Relaxed structures: Al on Ga2AsSb(110)

The contact is strained to fit the semiconductor's face, in one or more orientations, and the learned potential PET-MAD chose the terminations. DFT then relaxed each cell, with the semiconductor's middle held.

A periodic cell with two interfaces (Al41As14Ga25Sb12), relaxed in r2SCAN:
92
Lattice="0 5.9053 0 -8.3514 0 0 -2.6742 0.054 41.1832" pbc="T T T"
Sb -6.264 1.476 1.044
Sb -2.088 1.476 1.044
Ga -8.351 5.803 1.044
Ga -4.176 5.803 1.044
Ga -6.264 3.055 3.132
Ga -2.088 3.055 3.132
As -8.351 4.429 3.132
As -4.176 4.429 3.132
Sb -6.264 1.476 5.22
Sb -2.088 1.476 5.22
Ga -8.351 5.803 5.22
Ga -4.176 5.803 5.22
Ga -6.27 3.03 7.338
Ga -2.098 3.075 7.309
As -8.345 4.424 7.286
As -4.198 4.426 7.286
Ga -8.374 5.831 9.326
Ga -4.196 5.819 9.337
Sb -2.112 1.47 9.377
Sb -6.283 1.5 9.484
As -4.158 4.435 11.406
As -8.438 4.466 11.396
Ga -2.104 2.926 11.538
Al -6.31 3.135 11.592
Al -3.505 2.225 13.75
Al -9.071 5.332 13.667
Al -3.545 5.345 13.664
Al -9.104 2.236 13.759
Ga -6.343 2.18 13.891
Al -7.68 0.713 15.632
Al -4.948 0.736 15.629
Al -7.689 3.837 15.561
Al -4.931 3.819 15.567
Al -2.138 3.793 15.573
Al -2.126 0.839 15.69
Al -9.043 2.305 17.542
Al -3.52 2.306 17.536
Al -6.283 2.288 17.566
Al -9.063 5.207 17.608
Al -6.301 5.246 17.589
Al -3.5 5.23 17.59
Al -7.645 0.847 19.537
Al -4.863 0.833 19.545
Al -2.075 0.834 19.525
Al -7.644 3.723 19.537
Al -4.865 3.734 19.541
Al -2.074 3.734 19.525
Al -9.001 2.295 21.502
Al -6.234 2.309 21.53
Al -3.415 2.312 21.523
Al -8.982 5.243 21.465
Al -6.217 5.209 21.461
Al -3.441 5.234 21.478
Al -7.572 0.722 23.416
Al -1.965 0.742 23.418
Al -4.776 0.852 23.394
Al -7.564 3.847 23.508
Al -4.766 3.82 23.5
Al -1.971 3.826 23.492
Al -8.911 2.177 25.193
Al -6.142 2.274 25.317
Al -3.394 2.256 25.315
Al -6.19 5.368 25.405
Al -3.322 5.369 25.41
Ga -4.746 2.996 27.538
Al -8.906 3.2 27.525
As -6.772 4.526 27.697
As -2.701 4.513 27.69
Sb -8.922 1.565 29.624
Sb -4.743 1.545 29.706
Ga -6.828 5.9 29.768
Ga -2.662 5.892 29.76
Ga -8.93 3.106 31.756
Ga -4.751 3.15 31.775
As -6.853 4.496 31.813
As -2.652 4.499 31.814
Sb -8.933 1.542 33.863
Sb -4.757 1.545 33.859
Ga -6.847 5.871 33.89
Ga -2.668 5.872 33.891
Ga -8.938 3.109 35.964
Ga -4.762 3.109 35.964
As -6.85 4.483 35.964
As -2.674 4.483 35.964
Sb -8.938 1.53 38.051
Sb -4.762 1.53 38.051
Ga -6.85 5.857 38.051
Ga -2.674 5.857 38.051
Ga -8.938 3.109 40.139
Ga -4.762 3.109 40.139
As -6.85 4.483 40.139
As -2.674 4.483 40.139

A periodic cell with two interfaces (Al39As15Ga22Sb12), relaxed in r2SCAN:
88
Lattice="4.1757 5.9053 0 -4.1757 5.9053 0 -1.0981 -2.2952 39.7434" pbc="T T T"
Ga 0 5.803 1.044
Sb -2.088 7.381 1.044
Sb 2.088 7.381 1.044
Ga 0 11.708 1.044
Ga -2.088 3.055 3.132
Ga 2.088 3.055 3.132
As 0 4.429 3.132
As 0 10.334 3.132
Ga -4.176 5.803 5.22
Ga 0 5.803 5.22
Sb -2.088 7.381 5.22
Sb 2.088 7.381 5.22
Ga 2.102 3.047 7.338
Ga -2.078 3.051 7.338
As 0.014 4.43 7.278
As 0.011 10.342 7.286
Ga 0.034 -0.056 9.332
Ga 0.04 5.834 9.319
Sb -2.041 7.446 9.506
Sb 2.121 7.451 9.508
As 0.039 4.491 11.438
As 0.027 10.418 11.469
Al -2.143 3.034 11.793
Al 2.027 3.007 11.803
Al -3.298 6.501 12.81
Al 0.866 6.482 12.789
Al -1.181 1.905 14.025
Al -1.198 4.831 14.024
Al 2.981 4.842 14.023
Al -1.166 7.799 14.048
Al 0.842 3.336 15.311
Al -3.332 3.318 15.372
Al -3.33 6.245 15.414
Al 0.835 6.229 15.39
Al -1.223 1.822 16.66
Al -1.263 4.787 16.698
Al 2.919 4.776 16.728
Al -1.228 7.717 16.699
Al 0.821 3.34 18.029
Al 0.833 6.269 18.025
Al -3.333 3.292 18.084
Al -3.333 6.283 18.067
Al -1.237 1.815 19.32
Al -1.263 4.813 19.363
Al 2.954 4.812 19.417
Al -1.244 7.73 19.417
Al 0.864 6.316 20.625
Al 0.853 3.335 20.689
Al -3.319 6.238 20.783
Al -3.328 3.361 20.863
Al -1.175 1.811 21.919
Al -1.108 4.863 22.02
Al 2.854 4.908 22.103
Al -1.383 7.758 22.066
Al 0.842 6.934 23.161
Al 0.715 2.968 23.337
Al -3.239 5.704 23.462
Al -1.974 3.262 24.044
Al -0.479 9.209 24.152
As 1.58 4.981 24.477
Al -3.216 6.76 25.88
As -1.129 2.255 26.217
Al 1.057 6.667 26.275
As -1.049 8.005 26.264
Sb -3.221 5.188 28.097
Ga -1.16 3.581 28.318
Sb 1.002 5.042 28.327
Ga -1.055 9.41 28.322
Ga -3.195 6.685 30.264
As -1.115 2.161 30.362
Ga 1 6.662 30.378
As -1.08 8.037 30.379
Ga -1.109 3.516 32.446
Sb -3.189 5.119 32.393
Ga -1.086 9.414 32.448
Sb 0.994 5.081 32.454
Ga 0.99 0.76 34.524
As -1.098 2.134 34.524
Ga 0.99 6.665 34.524
As -1.098 8.039 34.524
Ga -1.098 3.507 36.612
Sb -3.186 5.086 36.612
Sb 0.99 5.086 36.612
Ga -1.098 9.413 36.612
Ga -3.186 0.76 38.7
Ga 0.99 0.76 38.7
As -1.098 2.134 38.7
As -1.098 8.039 38.7

A periodic cell with two interfaces (Al81As30Ga51Sb24), relaxed in r2SCAN:
186
Lattice="8.3514 0 0 0 11.8105 0 -2.3566 -5.6674 41.686" pbc="T T T"
Ga 0 -0.103 1.044
Ga 4.176 -0.103 1.044
Sb 2.088 1.476 1.044
Sb 6.264 1.476 1.044
Ga 0 5.803 1.044
Ga 4.176 5.803 1.044
Sb 2.088 7.381 1.044
Sb 6.264 7.381 1.044
Ga 2.088 3.055 3.132
Ga 6.264 3.055 3.132
As 0 4.429 3.132
As 4.176 4.429 3.132
Ga 2.088 8.96 3.132
Ga 6.264 8.96 3.132
As 0 10.334 3.132
As 4.176 10.334 3.132
Ga 0 -0.103 5.22
Ga 4.176 -0.103 5.22
Sb 2.088 1.476 5.22
Sb 6.264 1.476 5.22
Ga 0 5.803 5.22
Ga 4.176 5.803 5.22
Sb 2.088 7.381 5.22
Sb 6.264 7.381 5.22
Ga 2.098 3.082 7.279
Ga 6.268 3.053 7.331
As 0.005 4.427 7.286
As 4.179 4.443 7.301
Ga 2.069 8.936 7.344
Ga 6.231 8.952 7.325
As -0.019 10.304 7.259
As 4.151 10.338 7.289
Ga 0.032 -0.121 9.291
Ga 4.202 -0.037 9.319
Sb 2.065 1.502 9.342
Ga -0.025 5.819 9.336
Sb 6.309 1.49 9.441
Ga 4.092 5.853 9.355
Sb 6.233 7.356 9.421
Sb 2.034 7.438 9.519
As 4.255 -1.464 11.31
As 0.109 -1.457 11.361
Ga 1.939 3.122 11.396
As 4.047 4.424 11.384
As -0.218 4.567 11.547
Ga 6.357 8.959 11.48
Ga 6.104 2.984 11.619
Al 2.227 8.955 11.745
Al -0.448 0.13 13.22
As 1.706 1.548 13.306
Al 5.218 -0.7 13.444
Al -0.646 6.011 13.747
Al 5.389 1.956 13.849
Al 3.954 4.947 13.809
Al 2.947 7.5 13.87
Al 6.704 8.648 13.95
Al 0.143 3.381 14.039
Al 1.632 5.431 15.231
Al 5.334 6.75 15.231
Al 3.536 0.246 15.319
Al 2.673 2.887 15.278
Al 6.245 4.156 15.31
Al 0.665 8.036 15.293
Al 4.401 9.389 15.35
Al -0.235 -1.199 15.481
Al 7.292 1.422 15.617
Al 3.016 7.431 16.735
Al 2.103 -1.75 16.774
Al 4.903 2.151 16.774
Al 0.303 3.461 16.827
Al 3.978 4.821 16.82
Al -0.674 6.088 16.792
Al 6.695 8.691 16.818
Al 5.794 -0.481 16.891
Al 1.248 0.833 16.929
Al 6.29 4.12 18.223
Al 1.657 5.457 18.226
Al 5.352 6.76 18.224
Al 0.732 8.076 18.218
Al 4.416 -2.44 18.252
Al -0.202 -1.117 18.315
Al 3.522 0.194 18.296
Al 2.585 2.836 18.251
Al 7.209 1.504 18.356
Al -0.678 6.111 19.62
Al 3.041 7.408 19.632
Al 2.126 -1.768 19.657
Al 5.816 -0.464 19.706
Al 1.168 0.859 19.75
Al 4.901 2.173 19.674
Al 0.269 3.476 19.652
Al 3.976 4.796 19.659
Al 6.746 8.746 19.662
Al 4.474 -2.406 21.128
Al 3.505 0.225 21.111
Al -1.152 1.513 21.143
Al 2.59 2.83 21.091
Al 6.295 4.155 21.067
Al 1.637 5.438 21.055
Al 5.383 6.766 21.058
Al 0.695 8.059 21.073
Al -0.216 -1.112 21.152
Al 3.086 7.415 22.421
Al 2.143 -1.776 22.455
Al 0.233 3.481 22.495
Al 4.01 4.813 22.476
Al -0.689 6.082 22.522
Al 5.807 -0.414 22.574
Al 1.158 0.874 22.614
Al 4.914 2.181 22.595
Al 6.761 8.676 22.602
Al 0.868 7.915 23.921
Al 3.489 0.201 24.037
Al 2.603 2.936 23.98
Al 6.213 4.176 24.018
Al 4.544 -2.375 24.119
Al -0.287 -1.149 24.06
Al -1.234 1.518 24.249
Al 5.235 6.776 24.164
Al 2.579 5.732 24.507
Ga 2.053 -1.795 25.112
Al 0.405 4.292 25.06
Al -1.25 -3.366 25.527
Al 5.81 -0.482 25.676
Ga 4.53 1.996 25.688
Ga 3.342 7.809 25.971
Al 6.73 5.791 26.144
As 0.266 2.049 26.183
Al 2.209 0.532 26.404
Al 0.959 6.592 26.528
Ga -0.222 -2.649 27.848
Al 3.912 3.336 27.848
Al 3.886 -2.623 28.043
As 5.983 -1.239 28.093
As 1.851 -1.157 28.221
Al -0.208 3.349 28.217
As 6.021 4.663 28.219
As 1.825 4.795 28.192
Sb 3.872 1.795 30.074
Sb -0.22 7.683 30.105
Ga 5.931 0.163 30.179
Sb -0.283 1.681 30.234
Sb 3.935 7.636 30.189
Ga 1.834 0.158 30.328
Ga 1.851 6.066 30.315
Ga 6.046 6.095 30.264
Ga -0.274 -2.579 32.237
Ga 3.918 3.311 32.237
Ga 3.929 -2.609 32.287
As 5.984 -1.204 32.277
Ga -0.277 3.294 32.3
As 1.817 4.665 32.344
As 6.008 4.688 32.313
As 1.84 -1.242 32.352
Sb -0.273 -4.167 34.345
Sb 3.916 1.733 34.348
Sb 3.912 -4.188 34.377
Ga 5.994 0.144 34.381
Ga 1.83 0.153 34.405
Sb -0.267 1.715 34.386
Ga 1.815 6.058 34.4
Ga 6.001 6.053 34.395
Ga -0.269 -2.612 36.466
Ga 3.907 -2.612 36.466
As 1.819 -1.238 36.466
As 5.995 -1.238 36.466
Ga -0.269 3.293 36.466
Ga 3.907 3.293 36.466
As 1.819 4.667 36.466
As 5.995 4.667 36.466
Sb -0.269 -4.191 38.554
Sb 3.907 -4.191 38.554
Ga 1.819 0.135 38.554
Ga 5.995 0.135 38.554
Sb -0.269 1.714 38.554
Sb 3.907 1.714 38.554
Ga 1.819 6.04 38.554
Ga 5.995 6.04 38.554
Ga -0.269 -2.612 40.642
Ga 3.907 -2.612 40.642
As 1.819 -1.238 40.642
As 5.995 -1.238 40.642
Ga -0.269 3.293 40.642
Ga 3.907 3.293 40.642
As 1.819 4.667 40.642
As 5.995 4.667 40.642

A periodic cell with two interfaces (Al67As21Ga35Sb18), relaxed in r2SCAN:
141
Lattice="4.1757 5.9053 0 -8.3514 5.9053 0 -1.2292 0.7544 41.1482" pbc="T T T"
Sb -2.088 1.476 1.044
Ga -4.176 5.803 1.044
Ga 0 5.803 1.044
Sb -6.264 7.381 1.044
Sb -2.088 7.381 1.044
Ga -4.176 11.708 1.044
Ga -2.088 3.055 3.132
As -4.176 4.429 3.132
As 0 4.429 3.132
Ga -6.264 8.96 3.132
Ga -2.088 8.96 3.132
As -4.176 10.334 3.132
Sb -2.088 1.476 5.22
Ga -4.176 5.803 5.22
Ga 0 5.803 5.22
Sb -6.264 7.381 5.22
Sb -2.088 7.381 5.22
Ga -4.176 11.708 5.22
Ga -2.095 3.042 7.332
As -4.165 4.444 7.288
As -0.009 4.415 7.275
Ga -6.277 8.936 7.345
Ga -2.077 8.971 7.316
As -4.182 10.318 7.281
Ga -0.019 5.794 9.321
Ga -4.164 5.884 9.31
Ga -4.176 11.701 9.331
Sb -2.056 7.44 9.448
Sb 2.07 7.352 9.438
Sb -6.285 7.404 9.493
As 0.002 4.419 11.401
As -4.066 4.608 11.446
As -4.206 10.335 11.469
Al -2.062 2.991 11.581
Al -1.996 9.041 11.58
Al -6.3 8.901 11.713
Al -3.334 6.158 13.588
Al -0.716 5.182 13.719
Al -4.16 11.577 13.684
Al -0.285 2.463 13.837
Al 1.651 6.797 13.759
Al -6.026 7.309 13.83
Al -1.111 7.801 13.828
Al -5.615 4.625 13.929
Al -3.708 8.817 13.871
Al -3.022 3.486 14.039
Al 0.361 3.908 16.034
Al 2.618 5.468 16.059
Al -4.933 6.042 16.145
Al -0.01 6.564 16.083
Al -7.636 7.107 16.149
Al -2.687 7.638 16.119
Al -5.395 8.72 16.113
Al -3.114 10.34 16.119
Al -1.914 2.257 16.151
Al -4.623 3.351 16.208
Al -2.301 4.958 16.183
Al -0.893 1.06 18.448
Al -1.24 3.755 18.43
Al 1.008 5.373 18.396
Al -6.969 8.589 18.431
Al -4.69 10.209 18.418
Al -3.928 4.833 18.469
Al -6.585 5.908 18.456
Al -1.623 6.447 18.451
Al -4.325 7.523 18.464
Al 0.644 8.055 18.465
Al -2.06 9.127 18.471
Al -0.201 2.539 20.746
Al -0.581 5.228 20.744
Al -3.23 6.302 20.747
Al -5.915 7.393 20.735
Al -0.969 7.912 20.75
Al -2.851 3.625 20.758
Al -5.555 4.707 20.777
Al -8.206 5.76 20.753
Al 1.692 6.828 20.774
Al -3.628 8.99 20.784
Al -6.296 10.056 20.765
Al -1.833 2.394 23.022
Al -4.427 3.506 23.021
Al 0.461 4.032 23.043
Al -4.898 6.2 23.04
Al -7.545 7.238 23.019
Al -2.136 5.098 23.089
Al 2.72 5.619 23.135
Al 0.087 6.69 23.131
Al -2.619 7.793 23.081
Al -5.237 8.882 23.066
Al -3.033 10.492 23.137
Al -3.836 5.059 25.236
Al -1.883 9.224 25.247
Al -1.091 3.717 25.323
Al 0.709 8.164 25.348
Al -6.892 8.615 25.276
Al -6.384 6.033 25.413
Al -4.178 7.781 25.389
Al -0.848 0.936 25.46
Al -1.549 6.557 25.459
Ga -3.519 9.517 27.376
Ga -3.308 3.705 27.512
Al 0.949 3.996 27.479
As -5.33 11.27 27.54
As -1.225 5.247 27.63
As -5.539 5.078 27.654
Sb -3.359 8.101 29.607
Sb -7.447 8.218 29.561
Ga -5.442 6.525 29.724
Ga 3.026 6.595 29.688
Sb 0.888 8.128 29.673
Ga -1.233 6.592 29.771
Ga -3.321 3.828 31.749
Ga 0.886 3.824 31.708
Ga -3.334 9.688 31.717
As -5.428 5.166 31.789
As -1.219 5.184 31.798
As -5.38 11.115 31.76
Ga 2.965 6.568 33.849
Sb -3.322 8.135 33.829
Sb 0.868 8.142 33.832
Sb -7.48 8.16 33.816
Ga -5.411 6.556 33.856
Ga -1.226 6.569 33.863
Ga -3.317 3.81 35.929
Ga 0.859 3.81 35.929
As -5.405 5.184 35.929
As -1.229 5.184 35.929
Ga -3.317 9.715 35.929
As -5.405 11.089 35.929
Ga -5.405 6.557 38.016
Ga -1.229 6.557 38.016
Ga 2.947 6.557 38.016
Sb -7.493 8.136 38.016
Sb -3.317 8.136 38.016
Sb 0.859 8.136 38.016
Ga -3.317 3.81 40.104
Ga 0.859 3.81 40.104
As -5.405 5.184 40.104
As -1.229 5.184 40.104
Ga -3.317 9.715 40.104
As -5.405 11.089 40.104
